Relaxed structures: amorphous Zr34Al33La33 oxide

A learned potential made each cell by melting and quenching, and DFT then relaxed it at 0 K.

A cell of the glass, with its volume free (Al12La12O62Zr13), relaxed in r2SCAN+rVV10:
99
Lattice="11.1192 0 0 0 11.1192 0 0 0 11.1192" pbc="T T T"
O 1.253 5.44 0.049
O 6.029 9.264 0.315
O 7.626 2.692 0.446
O 3.881 6.973 0.428
O 6.286 5.444 0.629
Zr 10.882 10.091 0.598
O 3.367 10.321 0.75
O 8.905 9.327 1.218
Al 4.692 5.665 1.288
O 3.816 4.203 1.384
Zr 9.109 1.789 1.514
O 9.054 5.83 1.505
La 7.43 7.413 1.632
O 1.53 2.603 1.688
O 10.647 0.487 2.103
O 0.61 9.114 2.095
O 4.2 1.437 2.162
Al 3.157 2.894 2.277
Al 3.363 10.986 2.338
O 7.819 0.499 2.65
O 9.843 3.067 2.772
O 5.034 6.495 2.815
O 0.852 6.363 3.188
Al 1.271 8.062 3.297
O 6.467 8.668 3.45
O 4.449 9.989 3.363
O 2.138 0.097 3.55
La 9.684 9.975 3.542
La 9.817 5.422 3.616
Al 4.714 8.153 3.622
O 9.07 7.777 3.762
La 0.563 1.965 3.927
O 2.657 3.159 3.934
O 2.955 8.046 3.88
Zr 6.335 10.994 3.921
O 7.422 5.909 4.227
Al 5.721 5.708 4.296
O 6.614 1.84 4.735
La 2.4 5.508 4.776
O 0.698 8.989 4.75
O 4.743 4.499 4.922
Zr 7.549 7.895 5.12
O 7.599 10.095 5.13
O 9.883 0.654 5.235
O 5.292 7.222 5.203
Zr 2.91 10.177 5.208
O 9.863 3.478 5.305
O 4.842 0.05 5.549
La 4.177 2.396 5.54
Zr 8.353 2.13 5.646
O 0.184 6.42 5.836
Al 11.082 8.126 6.093
O 2.28 0.65 6.202
O 1.573 3.949 6.28
O 9.368 8.602 6.292
O 3.732 8.941 6.628
Zr 9.691 10.728 7.032
La 10.566 4.682 7.141
O 3.05 5.996 7.101
O 8.354 6.055 7.059
O 6.793 8.234 7.079
O 7.991 0.746 7.17
O 7.956 3.331 7.255
Zr 4.637 7.237 7.27
O 0.434 9.42 7.321
La 5.814 10.378 7.635
O 3.771 3.157 7.749
Al 2.412 4.404 7.827
Al 7.425 4.851 7.91
O 5.749 5.343 7.932
O 10.56 1.042 8.082
Zr 8.513 7.757 8.217
La 1.801 0.879 8.477
O 10.484 7.039 8.484
O 8.767 9.77 8.683
O 0.976 3.941 8.825
Al 4.737 4.187 8.811
O 5.108 8.251 8.926
Zr 0.698 8.543 9.161
La 8.605 1.918 9.299
O 4.057 10.727 9.27
O 3.353 5.013 9.473
O 8.13 4.66 9.566
O 2.453 7.77 9.627
O 6.771 0.291 9.731
O 5.755 3.289 9.861
O 0.875 10.383 10.012
O 8.038 7.721 10.158
O 2.645 2.055 10.274
Al 2.661 6.237 10.504
Zr 4.187 8.969 10.571
Zr 7.85 9.87 10.619
La 10.091 5.895 10.73
O 10.793 8.219 10.811
O 9.271 0.3 10.937
La 4.792 1.249 10.855
O 10.418 2.929 10.945
Al 6.969 4.14 10.855
Zr 1.239 3.362 10.958

A cell of the glass, with its volume free (Al13La13O65Zr13), relaxed in r2SCAN+rVV10:
104
Lattice="11.3279 0 0 0 11.3279 0 0 0 11.3279" pbc="T T T"
O 4.704 10.554 0.11
Zr 6.213 5.388 0.158
La 9.838 4.919 0.329
Al 6.482 10.624 0.31
O 6.206 3.453 0.424
O 0.856 3.703 0.618
O 9.021 2.777 0.926
O 1.731 6.422 0.873
O 7.033 9.083 0.895
O 4.472 6.057 1.043
Zr 0.012 7.968 1.15
O 10.922 10.154 1.195
O 6.563 0.752 1.293
O 3.877 1.604 1.367
O 7.367 6.311 1.675
Zr 1.759 2.209 1.801
O 3.654 8.657 1.85
O 3.023 4.121 1.912
O 10.747 6.015 2.127
Zr 5.754 2.482 2.206
O 11.138 1.455 2.341
O 9.52 8.425 2.427
Al 9.228 2.108 2.54
Al 4.214 5.267 2.61
Zr 7.588 8.147 2.634
La 4.368 10.695 2.55
Al 10.622 11.083 2.638
Zr 1.232 5.404 2.78
O 1.118 7.896 2.937
O 9.025 0.351 3.026
O 2.263 0.466 3.052
O 5.588 4.367 3.159
Al 2.833 7.993 3.209
O 7.499 2.445 3.256
O 1.214 3.4 3.453
O 3.159 6.293 3.536
O 6.513 9.692 3.554
O 9.761 3.36 3.732
O 5.146 1.33 3.876
O 11.311 10.228 4.02
La 7.902 4.695 4.348
O 3.197 9.298 4.347
La 10.625 7.906 4.446
La 7.286 0.254 4.5
Al 11.228 2.82 4.467
O 0.453 5.856 4.586
O 8.048 7.348 4.591
Zr 1.523 11.247 4.778
O 0.218 1.296 5.307
Al 4.487 1.424 5.507
O 2.792 1.701 5.648
Al 3.85 9.63 5.923
O 4.878 11.073 5.966
O 0.187 3.58 6.075
Al 11.228 5.297 6.135
O 9.52 5.775 6.21
O 8.103 3.679 6.364
O 5.53 2.399 6.497
O 9.981 8.84 6.497
O 2.292 10.281 6.5
Al 1.518 2.465 6.628
Zr 8.291 7.647 6.72
O 4.762 8.573 6.906
O 7.751 0.761 6.992
Al 7.183 2.411 7.091
O 3.916 5.444 7.304
O 0.846 6.196 7.262
O 6.823 6.285 7.468
O 2.179 3.664 7.764
O 7.66 9.233 7.788
O 1.237 1.246 7.896
La 9.609 10.781 7.866
Al 2.275 5.537 8.053
Zr 4.891 6.993 8.123
Al 1.953 10.987 8.07
Zr 8.466 4.932 8.192
O 9.224 6.927 8.427
La 5.731 10.552 8.354
La 4.575 3.479 8.493
O 7.138 3.254 8.661
O 0.603 10.119 8.691
O 2.883 7.269 8.836
La 0.192 7.712 8.969
O 3.302 10.849 9.165
O 9.888 4.055 9.299
O 5.274 1.366 9.527
La 0.649 2.845 9.622
O 5.566 8.258 9.639
O 1.549 5.209 9.705
O 10.213 0.938 9.842
O 9.85 9.537 9.825
O 4.707 5.384 9.963
O 7.331 10.875 10.132
O 7.744 5.586 10.204
La 8.048 8.193 10.164
O 3.135 2.981 10.389
La 7.855 1.877 10.495
Zr 3.699 0.97 10.699
Zr 0.036 10.768 10.651
La 3.507 8.416 10.918
O 10.262 7.131 11.007
O 1.148 8.864 10.977
O 1.557 0.88 11.199
Zr 2.812 4.951 11.247

A cell of the glass, with its volume free (Al12La12O62Zr13), relaxed in r2SCAN+rVV10:
99
Lattice="11.1117 0 0 0 11.1117 0 0 0 11.1117" pbc="T T T"
O 4.699 5.136 0.06
O 5.115 9.663 0.133
Zr 1.045 4.614 0.195
O 2.21 9.883 0.155
Zr 8.981 10.167 0.545
O 8.177 0.883 0.639
O 7.512 5.937 0.649
La 3.774 7.158 0.581
Al 8.925 2.466 0.812
O 10.744 2.63 0.769
Zr 4.237 3.371 0.821
O 4.03 1.034 0.936
Zr 9.388 6.725 0.935
O 10.296 8.576 1.067
O 11.007 5.626 1.57
O 1.386 0.888 1.705
O 2.471 4.947 1.809
O 1.857 7.613 1.862
O 7.93 9.696 2.334
La 6.042 10.972 2.296
Al 2.942 1.04 2.459
O 5.469 4.223 2.489
Zr 6.555 5.948 2.519
O 5.119 7.268 2.456
O 9.072 2.827 2.573
La 1.07 9.598 2.588
O 10.176 11.09 2.57
Zr 11.097 1.934 2.842
O 3.574 2.652 2.779
Al 1.243 6.228 2.772
O 6.535 1.925 2.898
O 8.497 6.705 2.918
O 3.639 10.573 2.857
O 1.028 3.535 3.526
Al 2.712 4.134 3.552
Al 9.003 10.286 3.644
Al 5.23 2.868 3.741
O 0.003 6.758 3.983
O 1.807 0.863 4.172
O 2.359 5.802 4.156
Zr 8.177 2.276 4.298
Al 9.446 7.299 4.261
O 9.83 8.987 4.413
O 7.958 0.235 4.607
O 6.325 5.972 4.571
O 2.342 8.968 4.683
O 10.336 1.857 4.753
La 4.22 7.098 4.849
O 4.838 1.233 4.864
O 3.902 3.803 4.91
Zr 3.564 10.613 4.901
O 6.457 3.236 5.09
O 5.094 9.381 5.244
La 10.905 4.694 5.343
O 8.775 3.852 5.481
O 9.007 6.575 5.808
Zr 0.89 1.295 6.034
Zr 7.272 5.11 6.143
La 0.796 8.3 6.28
O 10.973 10.686 6.298
Zr 4.832 2.779 6.456
O 2.842 0.35 6.598
La 6.569 10.636 6.616
O 0.953 3.194 6.692
O 0.637 6.114 7.043
O 3.807 6.788 7.188
O 6.636 6.842 7.308
O 5.887 4.242 7.417
O 5.643 1.33 7.742
O 8.365 9.847 7.657
Al 5.17 7.528 8.007
O 9.463 1.65 8.122
O 3.573 2.916 8.073
La 2.24 4.927 8.059
O 8.504 4.911 8.054
Zr 10.059 10.777 8.117
La 8.788 7.421 8.155
O 10.65 8.74 8.238
Al 2.493 10.779 8.166
O 1 0.638 8.302
O 2.189 9.095 8.268
O 5.569 9.268 8.326
Zr 9.604 3.468 8.84
Al 4.578 1.832 9.061
O 3.543 0.406 9.456
O 0.345 3.816 9.503
La 6.5 4.848 9.755
O 5.477 7.243 9.778
Al 6.11 8.923 9.997
La 0.776 8.313 10.104
O 9.979 6.616 10.157
O 10.42 10.662 10.24
O 5.368 2.716 10.34
O 1.916 6.091 10.26
La 1.055 1.29 10.513
O 8.494 3.443 10.509
O 7.8 9.007 10.478
O 2.464 3.16 10.987
Al 3.731 10.706 11.055

A cell of the glass, with its volume free (Al12La12O62Zr13), relaxed in r2SCAN+rVV10:
99
Lattice="11.0473 0 0 0 11.0473 0 0 0 11.0473" pbc="T T T"
Zr 9.132 1.49 0.015
O 9.284 5.761 0.007
Al 6.202 10.794 0.13
Al 1.3 2.618 0.257
O 0.707 4.41 0.329
La 2.82 10.364 0.5
La 8.053 7.81 0.557
O 5.756 9.074 0.639
O 4.981 0.868 0.737
O 8.212 3.208 0.691
La 2.569 5.915 0.796
O 7.828 10.999 0.761
O 10.086 9.055 1.112
Al 10.448 5.17 1.214
Zr 4.445 2.869 1.454
O 6.964 6.03 1.496
O 1.531 2.161 1.937
O 0.34 6.51 1.881
O 9.65 1.567 2.103
O 3.832 4.707 2.161
Al 0.15 8.202 2.218
O 1.725 8.896 2.217
Al 5.337 8.779 2.31
O 6.219 3.278 2.399
O 9.902 4.314 2.644
O 4.139 7.523 2.675
O 4.158 10.037 2.761
Zr 8.191 3.084 2.861
La 8.931 10.394 2.882
O 6.83 8.886 3.206
Al 3.012 8.783 3.339
Zr 0.286 1.887 3.426
O 3.925 2.254 3.421
La 5.609 5.63 3.354
O 10.28 8.296 3.695
O 0.018 0.007 3.828
O 7.632 1.35 3.957
La 5.326 0.578 4.08
O 7.75 4.536 4.308
La 9.954 5.989 4.526
O 9.884 2.581 4.927
O 2.649 8.944 5.011
O 1.389 2.36 5.097
O 8.461 10.136 5.108
Zr 3.313 2.979 5.292
O 5.184 4.238 5.309
O 5.303 7.171 5.332
O 1.013 4.84 5.423
O 8.196 7.087 5.493
Zr 7.029 8.679 5.459
La 0.198 9.581 5.681
O 5.174 9.748 5.698
Al 6.945 4.225 5.835
Zr 8.546 1.102 5.867
O 4.207 1.392 5.886
Al 4.044 8.293 5.938
Al 0.018 3.436 6.059
O 2.893 6.782 6.435
O 0.145 7.429 6.435
O 7.623 2.84 6.652
Al 1.266 6.056 6.67
O 9.901 4.816 6.762
Zr 4.613 5.686 6.966
O 7.114 0.375 7.094
O 3.351 4.028 7.088
O 6.662 5.429 7.072
O 9.8 0.105 7.159
O 7.547 8.779 7.44
O 0.232 2.624 7.626
O 4.511 8.119 7.737
O 1.419 10.306 7.694
La 4.719 0.176 7.824
La 8.471 6.683 7.844
Al 7.255 2.702 8.389
O 2.833 1.729 8.473
O 5.537 2.394 8.492
O 1.153 5.884 8.451
Zr 8.328 10.419 8.508
Zr 0.936 0.974 8.648
La 2.098 8.159 8.614
O 4.42 5.434 8.92
Zr 3.942 3.428 9.085
O 7.967 4.179 9.112
La 10.52 4.385 9.095
O 8.049 1.436 9.331
O 9.226 8.579 9.521
O 6.454 10.154 9.529
Zr 5.204 8.195 9.643
O 3.836 9.884 9.575
O 6.817 6.852 9.884
O 10.091 10.971 9.883
O 10.789 2.404 10.306
O 1.101 8.924 10.454
Al 10.503 9.377 10.457
O 1.598 0.912 10.617
O 3.616 7.503 10.571
O 5.431 3.762 10.834
O 2.942 3.306 10.91
Zr 7.125 4.776 10.887

A cell of the glass, with its volume free (Al12La12O62Zr13), relaxed in r2SCAN+rVV10:
99
Lattice="10.966 0 0 0 10.966 0 0 0 10.966" pbc="T T T"
O 5.353 3.197 0.126
O 10.56 6.151 0.243
O 10.632 9.4 0.22
O 4.24 6.905 0.415
Al 1.358 5.671 0.513
La 8.357 10.162 0.463
O 2.814 1.748 0.572
O 0.593 3.9 0.762
La 1.807 10.383 0.805
Al 9.8 4.653 1.031
O 1.7 7.442 0.965
Al 4.35 2.228 1.215
Al 10.865 2.319 1.258
O 5.498 0.865 1.405
O 5.941 8.991 1.481
La 7.305 2.796 1.63
Zr 10.571 7.673 1.835
Al 3.285 6.838 1.937
O 8.696 8.305 1.897
O 9.541 3.103 2.018
O 2.226 5.338 2.15
O 0.701 1.217 2.346
O 9.394 5.671 2.423
Al 5.247 10.375 2.362
O 8.801 0.387 2.587
O 6.644 4.695 2.615
O 0.432 9.384 2.64
O 4.341 3.082 2.723
O 3.522 10.238 2.674
O 4.699 6.26 2.946
La 7.001 6.938 2.954
La 2.12 2.885 3.434
O 2.625 7.728 3.382
Al 5.015 4.572 3.518
Zr 10.704 10.929 3.671
O 6.251 10.369 3.812
O 10.96 6.878 3.906
Al 2.777 9.34 4.009
Al 7.88 10.926 4.014
Al 9.788 5.259 4.135
Zr 1.898 6.03 4.279
O 0.525 4.411 4.467
O 3.356 4.635 4.573
O 8.496 6.409 4.824
O 9.192 10.006 4.834
O 1.44 10.211 4.784
O 5.882 3.911 5.007
O 7.722 1.271 5.168
O 9.146 3.912 5.215
O 10.784 1.286 5.297
O 3.919 9.188 5.324
O 2.828 1.765 5.4
O 5.91 6.959 5.777
La 10.343 7.916 5.939
O 2.093 7.025 6.041
Zr 7.392 3.15 6.069
La 5.374 10.928 6.062
Al 7.436 6.268 6.242
Zr 1.613 0.529 6.451
La 4.007 3.576 6.622
Zr 4.222 7.644 6.644
Zr 9.266 0.382 6.703
Zr 10.76 3.635 6.653
O 10.645 5.694 6.897
O 10.874 10.023 7.033
O 7.535 10.274 6.955
O 5.954 2.036 7.244
O 1.741 4.227 7.246
O 8.324 7.442 7.23
O 7.435 4.856 7.31
O 8.95 2.333 7.363
O 3.307 0.09 7.586
O 0.682 1.838 7.632
O 3.917 5.784 7.662
O 5.231 9.108 7.659
Zr 1.728 6.198 7.973
O 2.921 8.064 8.333
Zr 7.212 8.808 8.313
O 0.195 7.564 8.475
O 9.357 0.161 8.824
O 10.425 3.884 8.778
Al 3.001 9.759 8.753
O 3.908 3.055 8.907
La 9.213 5.977 9.036
Zr 10.65 9.43 9.138
O 1.468 10.338 9.398
La 5.438 1.282 9.522
Zr 9.232 2.258 9.461
La 1.695 2.872 9.55
O 6.21 7.216 9.452
O 8.793 8.483 9.589
La 4.756 5.173 9.837
O 2.161 5.327 9.905
O 6.559 9.981 9.894
O 3.876 10.003 10.278
O 7.619 1.591 10.445
Zr 5.194 8.527 10.647
O 10.683 1.547 10.689
O 8.639 4.14 10.715
